Relaxed crystal structures

LiSr4CuO4(CO3)2 (I-42m), relaxed in r2SCAN:
{"group": "I-42m", "cell": {"a": 5.518, "c": 14.621}, "sites": [["Li", "2a", 0, 0, 0], ["Sr", "8h", 0, 0.5, 0.1139], ["Cu", "2b", 0, 0, 0.5], ["C", "4e", 0, 0, 0.2364], ["O", "4e", 0, 0, 0.1481], ["O", "8i", 0.1439, 0.1439, 0.2791], ["O", "8i", 0.234, 0.234, 0.5031]]}

Ba2CuO2(CO3) (I-42m), relaxed in r2SCAN:
{"group": "I-42m", "cell": {"a": 5.655, "c": 15.99}, "sites": [["Cu", "2a", 0, 0, 0], ["Ba", "8h", 0, 0.5, 0.1169], ["Cu", "2b", 0, 0, 0.5], ["C", "4e", 0, 0, 0.2376], ["O", "4e", 0, 0, 0.1564], ["O", "8i", 0.1401, 0.1401, 0.2765], ["O", "8i", 0.2467, 0.2467, 0.5021]]}

Ba4CaCu3O8 (I4/mmm), relaxed in r2SCAN:
{"group": "I4/mmm", "cell": {"a": 8.054, "c": 8.122}, "sites": [["Ca", "2a", 0, 0, 0], ["Cu", "2b", 0, 0, 0.5], ["Cu", "4c", 0, 0.5, 0], ["Ba", "8f", 0.25, 0.25, 0.25], ["O", "4e", 0, 0, 0.2842], ["O", "8i", 0.2771, 0, 0], ["O", "4d", 0, 0.5, 0.25]]}

BaCuO2 (I4/mmm), relaxed in r2SCAN:
{"group": "I4/mmm", "cell": {"a": 7.8, "c": 8.075}, "sites": [["Cu", "2a", 0, 0, 0], ["Cu", "2b", 0, 0, 0.5], ["Cu", "4c", 0, 0.5, 0], ["Ba", "8f", 0.25, 0.25, 0.25], ["O", "4e", 0, 0, 0.2831], ["O", "8i", 0.2614, 0, 0], ["O", "4d", 0, 0.5, 0.25]]}

BaAcCu2O5 (P4/mmm), relaxed in r2SCAN:
{"group": "P4/mmm", "cell": {"a": 3.88, "c": 16.678}, "sites": [["Ba", "2h", 0.5, 0.5, 0.1443], ["Ac", "2h", 0.5, 0.5, 0.3801], ["Cu", "1a", 0, 0, 0], ["Cu", "2g", 0, 0, 0.2629], ["Cu", "1b", 0, 0, 0.5], ["O", "2g", 0, 0, 0.1056], ["O", "4i", 0, 0.5, 0.2634], ["O", "2g", 0, 0, 0.3857], ["O", "2e", 0, 0.5, 0.5]]}

BaLaCuNiO5 (P4/mmm), relaxed in r2SCAN:
{"group": "P4/mmm", "cell": {"a": 3.863, "c": 15.668}, "sites": [["Ba", "2h", 0.5, 0.5, 0.1385], ["La", "2h", 0.5, 0.5, 0.3773], ["Cu", "1a", 0, 0, 0], ["Ni", "2g", 0, 0, 0.2546], ["Cu", "1b", 0, 0, 0.5], ["O", "2g", 0, 0, 0.115], ["O", "4i", 0, 0.5, 0.2617], ["O", "2g", 0, 0, 0.3739], ["O", "2e", 0, 0.5, 0.5]]}
